Relaxed structures from a DFT study of an adlayer of atomic O on Si-terminated C54-TiSi2(111)

They can include metastable forms and reference structures, such as a clean host or a free molecule. Learned potentials proposed many of the starting structures, and made any amorphous part.

A slab (O9Si48Ti24), relaxed in rev-vdW-DF2 with the first 30 atoms held:
81
Lattice="11.8869 0 0 -3.2621 11.4608 0 0 0 22.5" pbc="T T F"
Si 0.07 2.651 6
Si 6.014 2.651 6
Si 2.945 6.471 6
Si 8.889 6.471 6
Si -0.123 10.292 6
Si 5.82 10.292 6
Si 3.042 1.896 6.934
Si 8.986 1.896 6.934
Si -0.026 5.716 6.934
Si 5.917 5.716 6.934
Si 2.849 9.536 6.934
Si 8.792 9.536 6.934
Ti 5.072 0.384 7.256
Ti 11.016 0.384 7.256
Ti 2.004 4.204 7.256
Ti 7.947 4.204 7.256
Ti -1.065 8.024 7.256
Ti 4.879 8.024 7.256
Ti -0.968 3.448 8.19
Ti 4.975 3.448 8.19
Ti 1.907 7.269 8.19
Ti 7.85 7.269 8.19
Ti -1.162 11.089 8.19
Ti 4.782 11.089 8.19
Si 1.062 1.936 8.512
Si 7.005 1.936 8.512
Si 3.937 5.757 8.512
Si 9.88 5.757 8.512
Si 0.868 9.577 8.512
Si 6.812 9.577 8.512
Si 4.003 1.22 9.38
Si 9.925 1.217 9.426
Si 0.883 5.03 9.408
Si 6.851 5.021 9.42
Si 3.811 8.816 9.42
Si -2.134 8.86 9.449
Si 2.669 11.091 9.64
Si 2.899 3.477 9.704
Si 8.843 3.462 9.706
Si -0.163 7.27 9.742
Si 5.808 7.283 9.743
Si 8.67 11.122 9.651
Si 8.752 6.567 10.512
Si 5.785 10.307 10.544
Si 0.003 2.718 10.614
Si -0.26 10.33 10.631
Si 5.951 2.694 10.65
Si 2.814 6.501 10.741
Ti 1.779 8.811 10.908
Ti 2.061 1.216 10.991
Ti -1.128 5.006 11.034
Ti 7.981 1.119 11.139
Ti 4.839 4.992 11.092
Ti 7.787 8.833 11.167
Ti 10.943 0.194 11.881
Ti 4.703 8.017 11.928
Ti -1.276 8.184 11.898
Si 3.653 10.275 11.907
Ti 4.884 0.233 12.007
Ti 7.897 4.22 12.041
Ti 1.863 4.133 12.123
Si 10.028 2.645 12.175
Si 0.734 6.512 12.214
Si 6.713 6.545 12.245
Si 4.08 2.626 12.28
O 8.89 9.952 12.485
O 3.797 4.231 12.692
Si 9.1 6.372 12.843
Si 5.78 10.264 12.95
Si -1.613 10.851 12.889
Si 6.84 2.058 13.206
Si 0.85 1.803 13.293
Si 1.002 9.46 13.311
O 11.02 1.767 13.367
Si 2.51 7.609 13.38
O 5.164 2.008 13.46
O -0.72 9.464 13.503
O 1.275 3.316 13.741
O 7.331 3.54 13.705
O 1.363 10.992 13.76
O 1.329 0.441 14.173

A slab (O9Si48Ti24), relaxed in rev-vdW-DF2 with the first 30 atoms held:
81
Lattice="11.8869 0 0 -3.2621 11.4608 0 0 0 22.5" pbc="T T F"
Si 0.07 2.651 6
Si 6.014 2.651 6
Si 2.945 6.471 6
Si 8.889 6.471 6
Si -0.123 10.292 6
Si 5.82 10.292 6
Si 3.042 1.896 6.934
Si 8.986 1.896 6.934
Si -0.026 5.716 6.934
Si 5.917 5.716 6.934
Si 2.849 9.536 6.934
Si 8.792 9.536 6.934
Ti 5.072 0.384 7.256
Ti 11.016 0.384 7.256
Ti 2.004 4.204 7.256
Ti 7.947 4.204 7.256
Ti -1.065 8.024 7.256
Ti 4.879 8.024 7.256
Ti -0.968 3.448 8.19
Ti 4.975 3.448 8.19
Ti 1.907 7.269 8.19
Ti 7.85 7.269 8.19
Ti -1.162 11.089 8.19
Ti 4.782 11.089 8.19
Si 1.062 1.936 8.512
Si 7.005 1.936 8.512
Si 3.937 5.757 8.512
Si 9.88 5.757 8.512
Si 0.868 9.577 8.512
Si 6.812 9.577 8.512
Si 4.005 1.216 9.388
Si 9.923 1.222 9.429
Si 0.89 5.045 9.42
Si 6.84 5.019 9.424
Si 3.819 8.829 9.432
Si -2.144 8.864 9.439
Si 2.899 3.464 9.717
Si 8.837 3.465 9.705
Si -0.188 7.288 9.741
Si 5.814 7.279 9.712
Si 2.673 11.084 9.657
Si 8.669 11.126 9.653
Si 8.737 6.562 10.523
Si 5.785 10.322 10.544
Si 0.002 2.714 10.621
Si 2.805 6.472 10.574
Si -0.234 10.334 10.635
Si 5.936 2.691 10.661
Ti 2.054 1.208 10.994
Ti -1.139 4.993 11.023
Ti 1.787 8.771 10.999
Ti 7.974 1.121 11.146
Ti 4.834 5.018 11.14
Ti 7.773 8.834 11.143
Ti 10.938 0.218 11.872
Ti 4.778 8.023 11.866
Ti -1.351 8.225 11.914
Si 3.677 10.27 11.934
Ti 4.923 0.274 11.981
Ti 7.884 4.225 12.04
Ti 1.856 4.195 12.129
Si 10.01 2.656 12.166
Si 0.585 6.537 12.205
Si 6.74 6.552 12.247
Si 4.044 2.595 12.302
O 8.886 9.93 12.461
O 3.822 4.197 12.708
Si 9.122 6.349 12.858
Si -1.66 10.895 12.888
Si 2.787 6.914 12.961
Si 5.811 10.255 12.956
Si 6.83 2.062 13.223
Si 0.922 9.507 13.197
Si 0.827 1.84 13.288
O 10.999 1.8 13.364
O 5.154 1.993 13.475
O -0.768 9.53 13.514
O 1.257 3.351 13.731
O 7.311 3.551 13.707
O 1.395 10.962 13.742
O 1.273 0.473 14.178

A slab (O12Si48Ti24), relaxed in rev-vdW-DF2 with the first 30 atoms held:
84
Lattice="11.8869 0 0 -3.2621 11.4608 0 0 0 22.5" pbc="T T F"
Si 0.07 2.651 6
Si 6.014 2.651 6
Si 2.945 6.471 6
Si 8.889 6.471 6
Si -0.123 10.292 6
Si 5.82 10.292 6
Si 3.042 1.896 6.934
Si 8.986 1.896 6.934
Si -0.026 5.716 6.934
Si 5.917 5.716 6.934
Si 2.849 9.536 6.934
Si 8.792 9.536 6.934
Ti 5.072 0.384 7.256
Ti 11.016 0.384 7.256
Ti 2.004 4.204 7.256
Ti 7.947 4.204 7.256
Ti -1.065 8.024 7.256
Ti 4.879 8.024 7.256
Ti -0.968 3.448 8.19
Ti 4.975 3.448 8.19
Ti 1.907 7.269 8.19
Ti 7.85 7.269 8.19
Ti -1.162 11.089 8.19
Ti 4.782 11.089 8.19
Si 1.062 1.936 8.512
Si 7.005 1.936 8.512
Si 3.937 5.757 8.512
Si 9.88 5.757 8.512
Si 0.868 9.577 8.512
Si 6.812 9.577 8.512
Si 3.992 1.218 9.375
Si 9.948 1.2 9.412
Si 0.935 5.018 9.392
Si 6.849 5.01 9.408
Si 3.785 8.819 9.394
Si -2.142 8.835 9.473
Si 2.643 11.094 9.611
Si 2.913 3.474 9.709
Si 8.85 3.456 9.686
Si -0.161 7.23 9.72
Si 5.783 7.282 9.722
Si 8.661 11.109 9.68
Si 0.009 2.708 10.592
Si 5.929 2.684 10.64
Si 8.746 6.531 10.636
Si -0.295 10.297 10.638
Si 5.762 10.334 10.63
Si 2.871 6.528 10.743
Ti -1.078 4.994 10.945
Ti 1.765 8.803 10.902
Ti 2.058 1.2 10.999
Ti 7.977 1.185 10.99
Ti 4.86 4.998 11.095
Ti 7.712 8.786 11.198
Ti -1.247 8.047 11.899
Si 3.676 10.34 11.882
Ti 4.846 0.234 11.979
Ti 10.869 0.158 11.958
Ti 7.851 4.086 12.023
Ti 4.785 8.095 12.005
Ti 1.932 4.114 12.124
Si 10.077 2.714 12.177
Si 6.785 6.362 12.188
Si 0.776 6.465 12.181
Si 4.186 2.617 12.334
O 8.727 9.991 12.54
O 3.851 4.206 12.733
O 6.625 7.937 12.798
O 9.92 4.363 12.87
Si -1.702 10.813 12.877
Si 9.396 6.051 13.03
Si 0.875 1.831 13.27
Si 6.984 1.9 13.303
O 11.035 1.885 13.349
Si 0.933 9.454 13.277
Si 2.463 7.633 13.367
O 4.447 10.011 13.394
Si 8.658 0.012 13.533
O 5.282 1.911 13.456
O -0.804 9.427 13.471
O 1.332 3.327 13.747
O 7.419 3.421 13.749
O 1.273 10.987 13.717
O 1.262 0.435 14.145

A slab (O12Si48Ti24), relaxed in rev-vdW-DF2 with the first 30 atoms held:
84
Lattice="11.8869 0 0 -3.2621 11.4608 0 0 0 22.5" pbc="T T F"
Si 0.07 2.651 6
Si 6.014 2.651 6
Si 2.945 6.471 6
Si 8.889 6.471 6
Si -0.123 10.292 6
Si 5.82 10.292 6
Si 3.042 1.896 6.934
Si 8.986 1.896 6.934
Si -0.026 5.716 6.934
Si 5.917 5.716 6.934
Si 2.849 9.536 6.934
Si 8.792 9.536 6.934
Ti 5.072 0.384 7.256
Ti 11.016 0.384 7.256
Ti 2.004 4.204 7.256
Ti 7.947 4.204 7.256
Ti -1.065 8.024 7.256
Ti 4.879 8.024 7.256
Ti -0.968 3.448 8.19
Ti 4.975 3.448 8.19
Ti 1.907 7.269 8.19
Ti 7.85 7.269 8.19
Ti -1.162 11.089 8.19
Ti 4.782 11.089 8.19
Si 1.062 1.936 8.512
Si 7.005 1.936 8.512
Si 3.937 5.757 8.512
Si 9.88 5.757 8.512
Si 0.868 9.577 8.512
Si 6.812 9.577 8.512
Si 4.001 1.231 9.376
Si 9.933 1.188 9.405
Si 0.868 5.019 9.409
Si 6.837 5.04 9.431
Si 3.799 8.821 9.397
Si -2.115 8.856 9.427
Si 2.663 11.101 9.631
Si 8.674 11.097 9.65
Si 8.832 3.437 9.696
Si 2.886 3.475 9.701
Si -0.155 7.28 9.746
Si 5.781 7.302 9.741
Si 8.754 6.516 10.507
Si -0.023 2.668 10.618
Si 5.917 2.732 10.62
Si -0.234 10.329 10.627
Si 5.766 10.355 10.628
Si 2.787 6.497 10.718
Ti 1.811 8.828 10.923
Ti 2.063 1.2 10.992
Ti 7.963 1.204 11.07
Ti -1.141 4.984 11.083
Ti 4.792 5.008 11.084
Ti 7.76 8.784 11.129
Ti 11.01 0.065 11.917
Ti 4.618 8.043 11.947
Ti -1.298 8.217 11.882
Ti 4.883 0.224 12.012
Si 3.747 10.399 11.967
Ti 1.84 4.121 12.122
Ti 7.923 4.272 12.071
Si 6.653 6.519 12.135
Si 4.061 2.649 12.243
Si 0.686 6.51 12.196
Si 9.993 2.439 12.266
O 8.974 9.893 12.455
O 9.872 4.045 12.707
O 3.753 4.241 12.708
Si 9.017 6.57 12.857
Si -1.551 10.841 12.889
O 6.506 8.201 13.002
Si 6.821 2.081 13.158
Si 0.874 1.774 13.294
Si 1.042 9.451 13.323
Si 6.227 9.9 13.35
O 11.042 1.661 13.403
O 5.142 2 13.405
Si 2.445 7.54 13.371
O 4.532 9.72 13.392
O -0.676 9.463 13.512
O 1.232 3.305 13.736
O 7.249 3.566 13.693
O 1.421 10.98 13.77
O 1.363 0.415 14.177

A slab (O12Si48Ti24), relaxed in rev-vdW-DF2 with the first 30 atoms held:
84
Lattice="11.8869 0 0 -3.2621 11.4608 0 0 0 22.5" pbc="T T F"
Si 0.07 2.651 6
Si 6.014 2.651 6
Si 2.945 6.471 6
Si 8.889 6.471 6
Si -0.123 10.292 6
Si 5.82 10.292 6
Si 3.042 1.896 6.934
Si 8.986 1.896 6.934
Si -0.026 5.716 6.934
Si 5.917 5.716 6.934
Si 2.849 9.536 6.934
Si 8.792 9.536 6.934
Ti 5.072 0.384 7.256
Ti 11.016 0.384 7.256
Ti 2.004 4.204 7.256
Ti 7.947 4.204 7.256
Ti -1.065 8.024 7.256
Ti 4.879 8.024 7.256
Ti -0.968 3.448 8.19
Ti 4.975 3.448 8.19
Ti 1.907 7.269 8.19
Ti 7.85 7.269 8.19
Ti -1.162 11.089 8.19
Ti 4.782 11.089 8.19
Si 1.062 1.936 8.512
Si 7.005 1.936 8.512
Si 3.937 5.757 8.512
Si 9.88 5.757 8.512
Si 0.868 9.577 8.512
Si 6.812 9.577 8.512
Si 4.011 1.203 9.431
Si 9.918 1.221 9.39
Si 0.92 5.035 9.406
Si 6.836 5.023 9.415
Si 3.785 8.833 9.411
Si -2.13 8.882 9.529
Si 2.679 11.067 9.629
Si 2.898 3.438 9.692
Si 8.815 3.468 9.714
Si -0.176 7.274 9.69
Si 5.807 7.305 9.724
Si 8.637 11.114 9.682
Si 2.929 6.523 10.525
Si 5.892 2.646 10.64
Si -0.082 2.676 10.602
Si 8.835 6.661 10.627
Si 5.68 10.304 10.594
Si -0.269 10.362 10.653
Ti 7.949 1.137 10.952
Ti 1.964 1.216 10.991
Ti -1.137 4.961 10.951
Ti 1.742 8.726 11.067
Ti 4.882 5.019 11.159
Ti 7.692 8.85 11.221
Ti 10.72 0.252 11.9
Ti 5.033 0.387 11.852
Si 0.809 6.279 11.922
Ti -0.949 8.071 11.998
Ti 4.874 8.102 11.96
Si 3.623 10.275 12.022
Ti 7.677 4.037 12.109
Ti 1.955 4.062 12.124
Si 6.874 6.42 12.146
Si 9.926 2.721 12.157
Si 3.943 2.425 12.274
O 8.476 10.127 12.602
O 3.906 4.028 12.736
O 6.681 7.948 12.838
O 9.735 4.344 12.872
Si 2.958 6.743 12.893
Si -1.981 10.974 12.856
Si 9.355 6.086 13.014
O 0.961 8.446 13.058
Si 0.677 10.079 13.247
Si 0.732 1.954 13.28
O 10.907 1.952 13.343
Si 6.628 1.63 13.395
O 4.57 9.788 13.421
O -1.024 9.727 13.456
O 6.895 3.253 13.608
Si 5.513 11.222 13.569
O 1.217 3.434 13.761
O 1.11 0.587 14.16
O 7.765 0.845 14.359

A slab (O12Si48Ti24), relaxed in rev-vdW-DF2 with the first 30 atoms held:
84
Lattice="11.8869 0 0 -3.2621 11.4608 0 0 0 22.5" pbc="T T F"
Si 0.07 2.651 6
Si 6.014 2.651 6
Si 2.945 6.471 6
Si 8.889 6.471 6
Si -0.123 10.292 6
Si 5.82 10.292 6
Si 3.042 1.896 6.934
Si 8.986 1.896 6.934
Si -0.026 5.716 6.934
Si 5.917 5.716 6.934
Si 2.849 9.536 6.934
Si 8.792 9.536 6.934
Ti 5.072 0.384 7.256
Ti 11.016 0.384 7.256
Ti 2.004 4.204 7.256
Ti 7.947 4.204 7.256
Ti -1.065 8.024 7.256
Ti 4.879 8.024 7.256
Ti -0.968 3.448 8.19
Ti 4.975 3.448 8.19
Ti 1.907 7.269 8.19
Ti 7.85 7.269 8.19
Ti -1.162 11.089 8.19
Ti 4.782 11.089 8.19
Si 1.062 1.936 8.512
Si 7.005 1.936 8.512
Si 3.937 5.757 8.512
Si 9.88 5.757 8.512
Si 0.868 9.577 8.512
Si 6.812 9.577 8.512
Si 3.999 1.23 9.375
Si 9.943 1.188 9.394
Si 0.894 5.013 9.405
Si 6.847 5.031 9.406
Si 3.784 8.824 9.389
Si -2.135 8.849 9.475
Si 2.639 11.1 9.606
Si 8.835 3.444 9.681
Si 2.904 3.485 9.709
Si -0.156 7.25 9.709
Si 5.777 7.298 9.729
Si 8.665 11.108 9.681
Si 8.718 6.52 10.533
Si 0.017 2.713 10.602
Si 5.949 2.707 10.64
Si -0.281 10.314 10.633
Si 5.76 10.332 10.629
Si 2.851 6.52 10.73
Ti 1.775 8.809 10.903
Ti 2.071 1.206 11.003
Ti 7.995 1.2 10.999
Ti -1.123 5.023 11.056
Ti 4.841 5.007 11.08
Ti 7.717 8.785 11.241
Ti 10.879 0.114 11.949
Ti -1.195 8.097 11.872
Si 3.674 10.371 11.871
Ti 4.844 0.247 11.98
Ti 4.72 8.115 12
Ti 1.923 4.105 12.135
Ti 7.924 4.155 12.115
Si 10.1 2.555 12.212
Si 6.67 6.404 12.201
Si 0.791 6.473 12.185
Si 4.184 2.637 12.312
O 8.733 10.038 12.596
O 9.896 4.131 12.725
O 3.843 4.22 12.735
O 6.52 7.991 12.82
Si 9.079 6.514 12.873
Si -1.671 10.825 12.905
Si 0.923 1.807 13.299
Si 6.979 1.916 13.293
Si 0.959 9.462 13.295
O 11.093 1.773 13.387
O 5.277 1.923 13.436
Si 2.456 7.643 13.393
O 4.418 10.019 13.389
O -0.779 9.43 13.471
Si 8.642 0.005 13.577
O 1.286 11.003 13.718
O 1.334 3.323 13.76
O 7.381 3.443 13.763
O 1.372 0.44 14.184

A slab (O15Si48Ti24), relaxed in rev-vdW-DF2 with the first 30 atoms held:
87
Lattice="11.8869 0 0 -3.2621 11.4608 0 0 0 22.5" pbc="T T F"
Si 0.07 2.651 6
Si 6.014 2.651 6
Si 2.945 6.471 6
Si 8.889 6.471 6
Si -0.123 10.292 6
Si 5.82 10.292 6
Si 3.042 1.896 6.934
Si 8.986 1.896 6.934
Si -0.026 5.716 6.934
Si 5.917 5.716 6.934
Si 2.849 9.536 6.934
Si 8.792 9.536 6.934
Ti 5.072 0.384 7.256
Ti 11.016 0.384 7.256
Ti 2.004 4.204 7.256
Ti 7.947 4.204 7.256
Ti -1.065 8.024 7.256
Ti 4.879 8.024 7.256
Ti -0.968 3.448 8.19
Ti 4.975 3.448 8.19
Ti 1.907 7.269 8.19
Ti 7.85 7.269 8.19
Ti -1.162 11.089 8.19
Ti 4.782 11.089 8.19
Si 1.062 1.936 8.512
Si 7.005 1.936 8.512
Si 3.937 5.757 8.512
Si 9.88 5.757 8.512
Si 0.868 9.577 8.512
Si 6.812 9.577 8.512
Si 3.972 1.186 9.382
Si 9.922 1.227 9.414
Si 0.939 5.033 9.386
Si 6.844 5.026 9.387
Si 3.774 8.843 9.379
Si -2.164 8.832 9.48
Si 2.856 3.472 9.646
Si -0.159 7.279 9.694
Si 5.765 7.283 9.708
Si 2.674 11.107 9.661
Si 8.639 11.104 9.657
Si 8.852 3.479 9.765
Si -0.111 2.65 10.612
Si 5.96 2.683 10.636
Si 8.843 6.517 10.631
Si 2.902 6.584 10.589
Si 5.735 10.327 10.596
Si -0.271 10.328 10.686
Ti 1.941 1.129 10.929
Ti 7.935 1.141 10.992
Ti -0.938 5.011 11.005
Ti 4.839 4.967 11.022
Ti 1.756 8.827 10.965
Ti 7.718 8.812 11.16
Si 3.856 2.65 11.776
Ti 10.82 0.249 11.906
Ti 4.957 0.386 12.02
Ti 1.785 3.955 12.047
Si 3.689 10.322 11.961
Si 6.791 6.345 12.052
Si 1.032 6.472 12.138
Ti -1.171 7.89 12.066
Ti 4.835 8.076 12.101
Ti 7.666 3.991 12.155
Si 10.1 2.968 12.443
O 8.556 10.072 12.522
O 6.74 7.894 12.729
O 0.908 8.084 12.828
Si -1.855 10.843 12.815
Si 9.42 5.624 13.098
Si 3.724 5.834 13.093
O -1.232 4.457 13.223
Si 0.842 1.78 13.296
O 2.027 5.716 13.321
O 11.01 1.836 13.38
O -0.93 9.577 13.429
O 4.583 9.873 13.409
Si 6.962 1.727 13.482
Si 0.796 9.681 13.548
Si 5.56 11.273 13.473
O -1.985 7.091 13.622
O 5.409 1.196 13.66
O 4.087 7.301 13.688
O 1.386 3.222 13.766
O 7.059 3.338 13.787
O 1.239 0.41 14.148
O 7.992 0.862 14.47

A slab (O15Si48Ti24), relaxed in rev-vdW-DF2 with the first 30 atoms held:
87
Lattice="11.8869 0 0 -3.2621 11.4608 0 0 0 22.5" pbc="T T F"
Si 0.07 2.651 6
Si 6.014 2.651 6
Si 2.945 6.471 6
Si 8.889 6.471 6
Si -0.123 10.292 6
Si 5.82 10.292 6
Si 3.042 1.896 6.934
Si 8.986 1.896 6.934
Si -0.026 5.716 6.934
Si 5.917 5.716 6.934
Si 2.849 9.536 6.934
Si 8.792 9.536 6.934
Ti 5.072 0.384 7.256
Ti 11.016 0.384 7.256
Ti 2.004 4.204 7.256
Ti 7.947 4.204 7.256
Ti -1.065 8.024 7.256
Ti 4.879 8.024 7.256
Ti -0.968 3.448 8.19
Ti 4.975 3.448 8.19
Ti 1.907 7.269 8.19
Ti 7.85 7.269 8.19
Ti -1.162 11.089 8.19
Ti 4.782 11.089 8.19
Si 1.062 1.936 8.512
Si 7.005 1.936 8.512
Si 3.937 5.757 8.512
Si 9.88 5.757 8.512
Si 0.868 9.577 8.512
Si 6.812 9.577 8.512
Si 4.007 1.165 9.422
Si 9.902 1.207 9.41
Si 0.949 5 9.415
Si 6.866 5.019 9.388
Si 3.781 8.83 9.379
Si -2.143 8.853 9.499
Si 8.859 3.464 9.713
Si -0.174 7.252 9.7
Si 5.766 7.273 9.702
Si 2.714 11.066 9.691
Si 8.639 11.123 9.687
Si 2.93 3.449 9.755
Si -0.061 2.668 10.605
Si 5.854 2.678 10.62
Si 2.858 6.522 10.614
Si 8.822 6.549 10.582
Si 5.664 10.289 10.632
Si -0.282 10.341 10.668
Ti 1.74 8.782 10.928
Ti 2.015 1.192 11.011
Ti 7.91 1.171 11.007
Ti -1.019 4.981 10.989
Ti 4.899 5.001 10.976
Ti 7.711 8.821 11.147
Ti 10.707 0.193 11.927
Ti 4.951 0.307 11.911
Ti 7.694 4.071 11.976
Ti -1.179 7.951 12.035
Ti 1.751 3.965 12.063
Si 6.882 6.402 12.07
Si 0.938 6.499 12.133
Ti 4.831 7.98 12.096
Si 3.63 10.201 12.08
Si 9.972 2.762 12.22
Si 4.087 2.701 12.319
O 8.487 10.111 12.577
O 6.721 7.942 12.746
Si -1.921 10.897 12.842
O 0.908 8.147 12.867
Si 9.294 5.86 12.962
O 4.054 4.275 13.142
O 10.017 4.322 13.072
Si 3.572 5.883 13.051
Si 0.732 1.843 13.309
O 10.9 1.826 13.343
O 1.933 5.777 13.35
Si 0.722 9.826 13.257
O 5.109 1.797 13.449
Si 6.82 1.984 13.381
O -0.983 9.622 13.428
Si 5.199 11.336 13.398
O 7.101 3.558 13.702
O -1.961 7.139 13.694
O 1.198 3.311 13.788
O 4.209 7.167 13.768
O 1.152 0.478 14.163
O 7.614 0.963 14.416

A slab (O15Si48Ti24), relaxed in rev-vdW-DF2 with the first 30 atoms held:
87
Lattice="11.8869 0 0 -3.2621 11.4608 0 0 0 22.5" pbc="T T F"
Si 0.07 2.651 6
Si 6.014 2.651 6
Si 2.945 6.471 6
Si 8.889 6.471 6
Si -0.123 10.292 6
Si 5.82 10.292 6
Si 3.042 1.896 6.934
Si 8.986 1.896 6.934
Si -0.026 5.716 6.934
Si 5.917 5.716 6.934
Si 2.849 9.536 6.934
Si 8.792 9.536 6.934
Ti 5.072 0.384 7.256
Ti 11.016 0.384 7.256
Ti 2.004 4.204 7.256
Ti 7.947 4.204 7.256
Ti -1.065 8.024 7.256
Ti 4.879 8.024 7.256
Ti -0.968 3.448 8.19
Ti 4.975 3.448 8.19
Ti 1.907 7.269 8.19
Ti 7.85 7.269 8.19
Ti -1.162 11.089 8.19
Ti 4.782 11.089 8.19
Si 1.062 1.936 8.512
Si 7.005 1.936 8.512
Si 3.937 5.757 8.512
Si 9.88 5.757 8.512
Si 0.868 9.577 8.512
Si 6.812 9.577 8.512
Si 4.009 1.16 9.42
Si 9.908 1.215 9.432
Si 0.956 5.001 9.401
Si 6.864 5.006 9.389
Si 3.788 8.828 9.379
Si -2.159 8.853 9.488
Si 2.916 3.439 9.735
Si 8.852 3.459 9.726
Si -0.167 7.262 9.682
Si 5.766 7.264 9.697
Si 2.711 11.055 9.683
Si 8.639 11.128 9.691
Si -0.101 2.648 10.624
Si 5.832 2.658 10.599
Si 2.873 6.545 10.607
Si 8.857 6.537 10.612
Si 5.676 10.296 10.632
Si -0.284 10.344 10.656
Ti 1.744 8.793 10.922
Ti 7.869 1.15 10.987
Ti 2.007 1.185 10.998
Ti -0.956 5.007 10.997
Ti 4.875 4.983 10.954
Ti 7.716 8.834 11.156
Ti 10.713 0.248 11.935
Ti 4.947 0.292 11.9
Ti 7.712 4.063 12.033
Si 6.864 6.377 12.023
Ti 1.786 3.951 12.07
Si 0.965 6.503 12.115
Ti -1.183 7.915 12.053
Ti 4.85 7.985 12.085
Si 3.639 10.196 12.077
Si 4.081 2.687 12.293
Si 10.079 3.017 12.456
O 8.472 10.136 12.569
O 6.74 7.903 12.735
O 0.894 8.142 12.842
Si -1.918 10.886 12.835
Si 3.577 5.89 13.037
O 4.039 4.274 13.098
Si 9.422 5.651 13.089
Si 0.793 1.818 13.328
O -1.239 4.486 13.259
O 1.937 5.778 13.343
Si 0.719 9.821 13.258
O 5.071 1.775 13.436
O 10.953 1.844 13.378
Si 6.787 1.956 13.378
O -0.989 9.603 13.415
Si 5.186 11.369 13.384
O -2.009 7.125 13.609
O 7.019 3.54 13.697
O 1.329 3.256 13.81
O 4.22 7.166 13.758
O 1.182 0.443 14.175
O 7.576 0.953 14.433

A slab (O15Si48Ti24), relaxed in rev-vdW-DF2 with the first 30 atoms held:
87
Lattice="11.8869 0 0 -3.2621 11.4608 0 0 0 22.5" pbc="T T F"
Si 0.07 2.651 6
Si 6.014 2.651 6
Si 2.945 6.471 6
Si 8.889 6.471 6
Si -0.123 10.292 6
Si 5.82 10.292 6
Si 3.042 1.896 6.934
Si 8.986 1.896 6.934
Si -0.026 5.716 6.934
Si 5.917 5.716 6.934
Si 2.849 9.536 6.934
Si 8.792 9.536 6.934
Ti 5.072 0.384 7.256
Ti 11.016 0.384 7.256
Ti 2.004 4.204 7.256
Ti 7.947 4.204 7.256
Ti -1.065 8.024 7.256
Ti 4.879 8.024 7.256
Ti -0.968 3.448 8.19
Ti 4.975 3.448 8.19
Ti 1.907 7.269 8.19
Ti 7.85 7.269 8.19
Ti -1.162 11.089 8.19
Ti 4.782 11.089 8.19
Si 1.062 1.936 8.512
Si 7.005 1.936 8.512
Si 3.937 5.757 8.512
Si 9.88 5.757 8.512
Si 0.868 9.577 8.512
Si 6.812 9.577 8.512
Si 3.976 1.238 9.388
Si 9.919 1.187 9.401
Si 0.902 5.011 9.414
Si 6.884 5.045 9.354
Si -2.157 8.843 9.411
Si 3.74 8.863 9.362
Si 8.802 3.44 9.702
Si -0.203 7.302 9.747
Si 5.739 7.301 9.683
Si 2.682 11.13 9.656
Si 8.672 11.132 9.67
Si 2.913 3.491 9.769
Si -0.085 2.649 10.579
Si 8.836 6.613 10.585
Si 5.756 10.319 10.588
Si 5.9 2.649 10.652
Si 2.913 6.507 10.668
Si -0.158 10.452 10.664
Ti 7.933 1.073 10.977
Ti 1.985 1.253 11.002
Ti -1.131 4.955 10.993
Ti 5.026 5.008 10.984
Ti 1.742 8.789 10.988
Ti 7.737 8.835 11.123
Ti 10.88 0.151 11.882
Si 0.794 6.463 11.924
Si 3.659 10.2 11.943
Ti 5.017 0.492 11.994
Si 9.924 2.589 12.092
Si 3.955 2.905 12.132
Ti 1.618 4.079 12.093
Ti -1.417 8.373 12.081
Ti 7.731 3.818 12.2
Si 6.963 6.412 12.154
Ti 4.747 7.823 12.237
O 8.998 9.866 12.411
O 6.693 7.992 12.693
O 0.761 7.966 12.793
Si -1.659 11.025 12.886
Si 9.692 5.923 13.029
O 4.648 4.229 13.115
Si 3.471 5.481 13.094
O 10.86 1.81 13.346
Si 0.677 1.876 13.313
O 8.012 5.675 13.318
O 4.585 9.683 13.353
Si 7.054 1.488 13.526
Si 5.693 11.001 13.473
O -0.646 9.859 13.562
O 5.481 1.01 13.742
O 3.962 6.925 13.71
O -1.805 7.356 13.686
O 7.238 3.088 13.829
O 1.073 3.381 13.779
Si 0.98 9.376 13.847
O 1.122 0.522 14.193
O 8.101 0.591 14.453
